Relaxed structures from a DFT study of SiN adsorbed on Ru/Si-terminated CsCl-type RuSi(110)

They can include metastable forms and reference structures, such as a clean host or a free molecule. Learned potentials proposed many of the starting structures, and made any amorphous part.

A slab (NRu32Si33), relaxed in rev-vdW-DF2 with the first 32 atoms held:
66
Lattice="10.1525 0 0 -3.3842 9.5719 0 0 0 22.5" pbc="T T F"
Ru 0.846 1.196 6
Si 3.384 1.196 6
Ru 5.922 1.196 6
Si 8.46 1.196 6
Si 0 3.59 6
Ru 2.538 3.59 6
Si 5.076 3.59 6
Ru 7.614 3.59 6
Ru -0.846 5.982 6
Si 1.692 5.982 6
Ru 4.23 5.982 6
Si 6.768 5.982 6
Si -1.692 8.375 6
Ru 0.846 8.375 6
Si 3.384 8.375 6
Ru 5.922 8.375 6
Si 0 0 8.072
Ru 2.538 0 8.072
Si 5.076 0 8.072
Ru 7.614 0 8.072
Ru -0.846 2.393 8.072
Si 1.692 2.393 8.072
Ru 4.23 2.393 8.072
Si 6.768 2.393 8.072
Si -1.692 4.786 8.072
Ru 0.846 4.786 8.072
Si 3.384 4.786 8.072
Ru 5.922 4.786 8.072
Ru -2.538 7.179 8.072
Si 0 7.179 8.072
Ru 2.538 7.179 8.072
Si 5.076 7.179 8.072
Ru 0.868 1.185 10.081
Ru 5.922 1.205 10.084
Ru 2.556 3.572 10.081
Ru 7.612 3.608 10.147
Ru -0.865 5.978 10.147
Ru 4.22 5.98 10.096
Ru 0.838 8.373 10.084
Ru 5.921 8.386 10.096
Si 3.386 1.195 10.181
Si 8.462 1.192 10.164
Si 0.037 3.563 10.17
Si 5.068 3.585 10.177
Si 1.697 5.982 10.164
Si 6.763 5.987 10.164
Si -1.69 8.385 10.177
Si 3.373 8.383 10.179
Ru 7.594 0.037 12.125
Ru -0.814 2.314 12.115
Ru 4.247 2.393 12.128
Ru 0.932 4.782 12.115
Ru 2.497 7.186 12.124
Ru -0.84 9.556 12.128
Si 5.073 0.002 12.228
Ru 5.857 4.893 12.164
Ru 7.492 7.205 12.164
Si 4.966 7.257 12.229
Si 1.699 2.388 12.253
Si 6.772 2.438 12.255
Si -1.446 4.612 12.295
Si 3.414 4.81 12.344
Si -0.042 7.16 12.255
Si 6.756 9.536 12.344
N 7.593 5.4 13.369
Si 6.466 6.196 14.393

A slab (NRu32Si33), relaxed in rev-vdW-DF2 with the first 32 atoms held:
66
Lattice="10.1525 0 0 -3.3842 9.5719 0 0 0 22.5" pbc="T T F"
Ru 0.846 1.196 6
Si 3.384 1.196 6
Ru 5.922 1.196 6
Si 8.46 1.196 6
Si 0 3.59 6
Ru 2.538 3.59 6
Si 5.076 3.59 6
Ru 7.614 3.59 6
Ru -0.846 5.982 6
Si 1.692 5.982 6
Ru 4.23 5.982 6
Si 6.768 5.982 6
Si -1.692 8.375 6
Ru 0.846 8.375 6
Si 3.384 8.375 6
Ru 5.922 8.375 6
Si 0 0 8.072
Ru 2.538 0 8.072
Si 5.076 0 8.072
Ru 7.614 0 8.072
Ru -0.846 2.393 8.072
Si 1.692 2.393 8.072
Ru 4.23 2.393 8.072
Si 6.768 2.393 8.072
Si -1.692 4.786 8.072
Ru 0.846 4.786 8.072
Si 3.384 4.786 8.072
Ru 5.922 4.786 8.072
Ru -2.538 7.179 8.072
Si 0 7.179 8.072
Ru 2.538 7.179 8.072
Si 5.076 7.179 8.072
Ru 0.857 1.199 10.096
Ru 5.94 1.201 10.146
Ru 2.52 3.607 10.082
Ru 7.617 3.57 10.147
Ru -0.846 5.974 10.085
Ru 4.208 5.993 10.081
Ru 0.854 8.378 10.084
Ru 5.923 8.365 10.096
Si 3.379 1.196 10.164
Si 8.466 1.192 10.164
Si 0.008 3.594 10.178
Si 5.04 3.616 10.17
Si 1.69 5.984 10.181
Si 6.766 5.987 10.165
Si -1.681 8.368 10.179
Si 3.381 8.365 10.177
Ru 4.145 2.397 12.115
Ru 0.828 4.786 12.128
Ru 5.891 4.865 12.116
Ru -2.519 7.143 12.125
Ru 2.533 7.194 12.128
Ru -0.804 9.564 12.124
Ru -0.782 2.284 12.164
Si 0.003 7.177 12.228
Si -3.274 9.494 12.229
Ru 4.35 9.545 12.163
Si 5.117 0.019 12.255
Si 1.662 2.37 12.339
Si 6.522 2.565 12.295
Si 8.457 4.741 12.254
Si 3.377 4.791 12.254
Si 5.09 7.215 12.345
N 7.636 1.778 13.37
Si 8.759 0.977 14.393

A slab (NRu32Si33), relaxed in rev-vdW-DF2 with the first 32 atoms held:
66
Lattice="10.1525 0 0 -3.3842 9.5719 0 0 0 22.5" pbc="T T F"
Ru 0.846 1.196 6
Si 3.384 1.196 6
Ru 5.922 1.196 6
Si 8.46 1.196 6
Si 0 3.59 6
Ru 2.538 3.59 6
Si 5.076 3.59 6
Ru 7.614 3.59 6
Ru -0.846 5.982 6
Si 1.692 5.982 6
Ru 4.23 5.982 6
Si 6.768 5.982 6
Si -1.692 8.375 6
Ru 0.846 8.375 6
Si 3.384 8.375 6
Ru 5.922 8.375 6
Si 0 0 8.072
Ru 2.538 0 8.072
Si 5.076 0 8.072
Ru 7.614 0 8.072
Ru -0.846 2.393 8.072
Si 1.692 2.393 8.072
Ru 4.23 2.393 8.072
Si 6.768 2.393 8.072
Si -1.692 4.786 8.072
Ru 0.846 4.786 8.072
Si 3.384 4.786 8.072
Ru 5.922 4.786 8.072
Ru -2.538 7.179 8.072
Si 0 7.179 8.072
Ru 2.538 7.179 8.072
Si 5.076 7.179 8.072
Ru 4.24 6.009 10.048
Ru 0.867 1.201 10.101
Ru 5.941 1.19 10.072
Ru 7.595 3.615 10.095
Ru -0.851 6.001 10.063
Ru 0.839 8.38 10.138
Ru 5.939 8.391 10.09
Si 3.385 1.173 10.2
Si 8.451 1.18 10.159
Si -0.029 3.599 10.164
Ru 2.571 3.581 10.173
Si 5.085 3.616 10.151
Si 1.702 5.966 10.183
Si 6.759 5.985 10.178
Si -1.714 8.36 10.167
Si 3.392 8.36 10.182
Ru 4.378 2.248 12.139
Ru 9.255 2.367 12.098
Ru 0.727 4.838 12.105
Ru 5.822 4.796 12.129
Ru 2.559 7.09 12.147
Ru 7.614 7.157 12.124
Ru 4.254 9.549 12.124
Ru 2.516 0.029 12.211
Si 1.559 2.427 12.241
Si 5.085 7.199 12.248
Si 1.779 9.46 12.221
Si 6.79 2.405 12.311
Si 8.368 4.747 12.285
Si -0.012 7.2 12.301
Si -3.381 9.563 12.313
Si 3.275 4.596 12.49
N 2.765 3.106 13.513
Si 3.178 1.457 14.131
